Relaxed structures: P42/mnm MoO2(101) on P-3m1 MgI2(0001)

4 cells of MoO2(101) on 7 of MgI2(0001), with [1-2-1] along [5-4-10]; the film is strained by −2.0% and −3.1% in the plane and +2.6% along its normal. The learned potential PET-MAD placed the film on the substrate, for up to three pairs of terminations. DFT then relaxed up to 6 Å on each side of the interface, with the rest of the substrate held and the rest of the film rigid, and the same atoms of each slab alone.

The interface (42 I, 21 Mg, 40 Mo and 80 O atoms), relaxed in r2SCAN+rVV10:
183
Lattice="-2.0777 10.7959 0 -8.3107 -7.1972 0 0 0 44.8" pbc="T T F"
I -8.313 -2.403 7.018
I -4.158 -2.403 7.018
I -6.236 1.196 7.018
I -2.08 1.196 7.018
I -8.313 4.794 7.018
I -4.158 4.794 7.018
I -2.081 8.393 7.018
Mg -6.238 -3.604 8.672
Mg -8.316 -0.006 8.672
Mg -4.16 -0.006 8.672
Mg -0.005 -0.006 8.672
Mg -6.238 3.593 8.672
Mg -2.083 3.593 8.672
Mg -4.16 7.192 8.672
I -8.316 -4.802 10.333
I -6.238 -1.204 10.333
I -2.083 -1.204 10.333
I -8.316 2.395 10.333
I -4.16 2.395 10.333
I -6.238 5.993 10.333
I -2.083 5.993 10.333
I -8.311 -2.399 13.853
I -4.155 -2.399 13.853
I -6.233 1.2 13.853
I -2.078 1.199 13.853
I -8.311 4.798 13.853
I -4.155 4.798 13.853
I -2.078 8.397 13.853
Mg -6.233 -3.599 15.519
Mg -8.311 0 15.519
Mg -4.155 0 15.519
Mg 0 0 15.519
Mg -6.233 3.599 15.519
Mg -2.078 3.599 15.519
Mg -4.155 7.197 15.519
I -8.311 -4.798 17.184
I -6.233 -1.199 17.184
I -2.078 -1.2 17.184
I -8.311 2.399 17.184
I -4.155 2.399 17.184
I -6.233 5.998 17.184
I -2.078 5.998 17.184
I -8.279 4.871 20.62
I -1.962 8.403 20.646
I -4.152 -2.303 20.667
I -2.051 1.259 20.745
I -4.016 4.792 20.708
I -8.267 -2.368 20.808
I -6.142 1.223 20.779
Mg -4.095 7.255 22.232
Mg -10.321 3.619 22.281
Mg -6.184 3.69 22.285
Mg -6.166 -3.576 22.377
Mg -8.232 0.061 22.446
Mg -4.086 0.032 22.472
Mg -2.008 3.627 22.521
I -1.98 -1.253 23.93
I -6.115 6.054 23.872
I -8.216 2.566 23.973
I -8.269 -4.88 24.085
I -1.969 6.136 24.124
I -6.197 -1.202 24.177
I -4.04 2.436 24.207
O -6.828 -3.763 26.82
O -2.783 -0.428 26.822
O -5.291 0.72 26.82
O -7.977 1.331 26.831
O -1.217 4.055 26.779
O -3.742 5.179 26.796
O -2.167 9.696 26.797
O -6.421 5.847 26.875
Mo -8.46 -4.591 27.265
Mo -5.11 -3.301 27.34
Mo -6.901 -0.111 27.302
Mo -3.561 1.216 27.284
Mo -8.742 2.973 27.295
Mo -5.356 4.403 27.337
Mo -2.001 5.687 27.251
Mo -3.797 8.924 27.308
O -7.114 -6.091 28.071
O -5.549 -1.58 28.088
O -8.319 -1.185 28.081
O -1.567 1.542 28.084
O -4.001 2.914 28.1
O -6.756 3.316 28.095
O -2.443 7.399 28.079
O -5.196 7.842 28.098
O -5.341 -4.15 29.12
O -8.134 -3.799 29.087
O -1.362 -1.083 29.099
O -3.779 0.357 29.09
O -6.582 0.708 29.098
O -8.979 2.154 29.101
O -2.22 4.85 29.08
O -5.001 5.224 29.106
Mo -6.836 -5.173 29.877
Mo -8.661 -2.072 29.872
Mo -5.268 -0.658 29.885
Mo -1.91 0.644 29.876
Mo -7.103 2.431 29.888
Mo -3.703 3.836 29.883
Mo -5.544 6.943 29.892
Mo -2.151 8.32 29.874
O -8.411 -6.096 30.488
O -4.139 -2.15 30.489
O -6.851 -1.596 30.483
O -9.33 -0.363 30.486
O -2.579 2.344 30.489
O -5.293 2.91 30.489
O -7.777 4.138 30.487
O -3.733 7.407 30.493
O -6.95 -4.072 31.524
O -2.679 -0.151 31.523
O -5.387 0.43 31.527
O -7.874 1.643 31.533
O -1.119 4.344 31.524
O -3.824 4.93 31.527
O -6.317 6.145 31.532
O -2.269 9.424 31.523
Mo -7.624 -2.397 32.135
Mo -4.248 -1.046 32.133
Mo -0.872 0.302 32.135
Mo -9.442 0.754 32.133
Mo -6.066 2.101 32.135
Mo -2.689 3.453 32.133
Mo -7.883 5.252 32.133
Mo -4.508 6.599 32.135
O -3.022 -2.473 32.94
O -5.776 -2.041 32.937
O -8.216 -0.673 32.94
O -1.464 2.026 32.94
O -4.218 2.458 32.937
O -6.658 3.825 32.94
O -9.412 4.257 32.937
O -2.66 6.956 32.937
O -5.457 -4.651 33.903
O -7.902 -3.317 33.902
O -1.15 -0.618 33.902
O -3.898 -0.152 33.903
O -6.344 1.182 33.902
O -9.093 1.647 33.903
O -2.34 4.346 33.903
O -4.786 5.68 33.902
Mo -6.076 -3.004 34.737
Mo -2.656 -1.53 34.736
Mo -7.851 0.269 34.736
Mo -4.518 1.494 34.737
Mo -1.098 2.968 34.736
Mo -9.712 3.294 34.737
Mo -6.292 4.767 34.736
Mo -2.959 5.992 34.737
O -8.352 -5.799 35.331
O -4.274 -2.42 35.336
O -6.794 -1.301 35.331
O -9.469 -0.621 35.336
O -2.716 2.078 35.336
O -5.236 3.197 35.331
O -7.91 3.877 35.336
O -3.677 7.695 35.331
O -6.748 -3.858 36.443
O -2.657 -0.44 36.442
O -5.19 0.64 36.443
O -7.851 1.359 36.442
O -1.098 4.058 36.442
O -3.632 5.139 36.443
O -6.293 5.857 36.442
O -2.073 9.637 36.443
Mo -8.422 -4.796 36.952
Mo -4.948 -3.165 36.957
Mo -6.863 -0.298 36.952
Mo -3.389 1.333 36.957
Mo -8.584 3.132 36.957
Mo -5.305 4.2 36.952
Mo -1.831 5.831 36.957
Mo -3.747 8.698 36.952
O -7.28 -6.188 37.756
O -5.721 -1.69 37.756
O -8.384 -0.976 37.756
O -1.631 1.723 37.756
O -4.163 2.809 37.756
O -6.825 3.522 37.756
O -2.605 7.307 37.756
O -5.267 8.021 37.756

The strained slab of P42/mnm MoO2(101) alone (40 Mo and 80 O atoms), relaxed in r2SCAN+rVV10:
120
Lattice="-2.0777 10.7959 0 -8.3107 -7.1972 0 0 0 25.6" pbc="T T F"
O -6.806 -3.816 7.333
O -2.721 -0.419 7.334
O -5.248 0.682 7.333
O -7.915 1.381 7.334
O -1.163 4.079 7.334
O -3.69 5.18 7.333
O -6.357 5.879 7.334
O -2.131 9.679 7.333
Mo -8.462 -4.565 7.878
Mo -5.117 -3.305 7.879
Mo -6.904 -0.067 7.878
Mo -3.559 1.193 7.879
Mo -8.753 2.992 7.879
Mo -5.346 4.431 7.878
Mo -2.001 5.691 7.879
Mo -3.787 8.93 7.878
O -7.095 -6.095 8.647
O -5.537 -1.596 8.646
O -8.29 -1.149 8.647
O -1.538 1.55 8.647
O -3.979 2.902 8.646
O -6.732 3.35 8.647
O -2.42 7.4 8.647
O -5.173 7.848 8.647
O -5.288 -4.184 9.637
O -8.053 -3.768 9.636
O -1.3 -1.069 9.636
O -3.73 0.314 9.637
O -6.494 0.73 9.636
O -8.924 2.114 9.637
O -2.172 4.813 9.637
O -4.936 5.229 9.636
Mo -6.793 -5.173 10.449
Mo -8.623 -2.06 10.449
Mo -5.235 -0.674 10.449
Mo -1.871 0.639 10.449
Mo -7.065 2.438 10.449
Mo -3.677 3.824 10.449
Mo -5.507 6.936 10.449
Mo -2.119 8.322 10.449
O -8.379 -6.075 11.055
O -4.117 -2.169 11.054
O -6.821 -1.577 11.055
O -9.311 -0.37 11.054
O -2.558 2.329 11.054
O -5.262 2.921 11.055
O -7.753 4.128 11.054
O -3.704 7.419 11.055
O -6.889 -4.063 12.086
O -2.632 -0.175 12.087
O -5.33 0.435 12.086
O -7.826 1.624 12.087
O -1.074 4.323 12.087
O -3.772 4.934 12.086
O -6.268 6.122 12.087
O -2.214 9.432 12.086
Mo -7.587 -2.4 12.701
Mo -4.21 -1.048 12.7
Mo -0.835 0.299 12.701
Mo -9.405 0.751 12.7
Mo -6.029 2.098 12.701
Mo -2.652 3.45 12.7
Mo -7.846 5.249 12.7
Mo -4.47 6.597 12.701
O -2.985 -2.475 13.507
O -5.739 -2.043 13.503
O -8.179 -0.676 13.507
O -1.427 2.023 13.507
O -4.181 2.455 13.503
O -6.621 3.823 13.507
O -9.375 4.254 13.503
O -2.623 6.953 13.503
O -5.42 -4.653 14.469
O -7.865 -3.319 14.469
O -1.113 -0.62 14.469
O -3.861 -0.155 14.469
O -6.307 1.179 14.469
O -9.056 1.645 14.469
O -2.303 4.343 14.469
O -4.749 5.678 14.469
Mo -6.039 -3.007 15.304
Mo -2.619 -1.533 15.302
Mo -7.813 0.267 15.302
Mo -4.481 1.492 15.304
Mo -1.061 2.966 15.302
Mo -9.675 3.291 15.304
Mo -6.255 4.765 15.302
Mo -2.922 5.99 15.304
O -8.315 -5.802 15.897
O -4.237 -2.423 15.902
O -6.757 -1.304 15.897
O -9.431 -0.623 15.902
O -2.679 2.076 15.902
O -5.198 3.195 15.897
O -7.873 3.875 15.902
O -3.64 7.693 15.897
O -6.711 -3.86 17.009
O -2.619 -0.443 17.008
O -5.153 0.638 17.009
O -7.814 1.356 17.008
O -1.061 4.055 17.008
O -3.594 5.136 17.009
O -6.255 5.855 17.008
O -2.036 9.634 17.009
Mo -8.384 -4.799 17.518
Mo -4.911 -3.168 17.523
Mo -6.826 -0.301 17.518
Mo -3.352 1.33 17.523
Mo -8.546 3.13 17.523
Mo -5.268 4.198 17.518
Mo -1.794 5.829 17.523
Mo -3.71 8.696 17.518
O -7.242 -6.19 18.322
O -5.684 -1.692 18.322
O -8.347 -0.978 18.323
O -1.594 1.721 18.323
O -4.126 2.806 18.322
O -6.788 3.52 18.323
O -2.568 7.304 18.322
O -5.23 8.018 18.323
